Relaxed point defects in In2BiSe (I41/amd)

Each is one defect in a periodic cell, named by the atoms that it adds and removes. Nearby atoms may have rearranged, and its site needn't be the most stable one. Unless it was free, the lattice is the bulk crystal's, which may come from another functional.

One In vacancy (Bi12In23Se12), relaxed in r2SCAN+rVV10:
47
Lattice="3.0241 -9.0722 -5.9845 3.0241 9.0722 -5.9845 12.0963 24.1926 0" pbc="T T T"
Se 9.01 7.559 -10.485
Se 15.095 19.587 -10.487
In 12.109 13.558 -10.334
In 15.338 25.691 -7.678
In 9.211 7.526 -7.631
In 9.089 13.575 -7.611
In 15.106 19.639 -7.6
Bi 9.043 4.493 -7.498
Bi 9.05 10.528 -7.519
Se 12.068 13.568 -7.471
Bi 9.052 16.58 -7.456
Se 12.086 19.64 -7.504
Bi 15.082 22.66 -7.464
Bi 15.081 28.669 -7.498
In 6.035 -1.296 -7.359
Se 6.066 1.502 -7.417
Se 6.011 7.527 -7.44
Bi 15.092 16.59 -7.361
In 12.087 16.802 -7.352
In 6.011 4.706 -7.308
In 12.067 10.727 -7.317
In 6.011 10.757 -7.346
In 12.075 22.873 -7.322
In 6.017 1.626 -4.679
In 5.994 13.801 -4.651
In 12.094 19.845 -4.654
In 5.991 7.774 -4.61
In 12.082 13.797 -4.623
Bi 2.969 1.388 -4.486
Se 6.021 4.441 -4.486
Bi 9.033 7.491 -4.514
Se 6.073 10.561 -4.511
Bi 9.031 13.56 -4.482
Se 12.049 16.602 -4.506
Bi 9.054 19.591 -4.483
Se 12.026 22.67 -4.5
Bi 2.984 -4.806 -4.408
In 3.093 -1.776 -4.361
In 2.964 4.491 -4.377
Bi 2.981 7.445 -4.431
In 8.914 10.54 -4.387
In 12.057 25.852 -4.425
In 9.261 16.588 -4.295
In 5.999 10.556 -1.667
In 12.175 22.669 -1.607
Se 3.005 4.499 -1.463
Se 9.044 16.617 -1.462
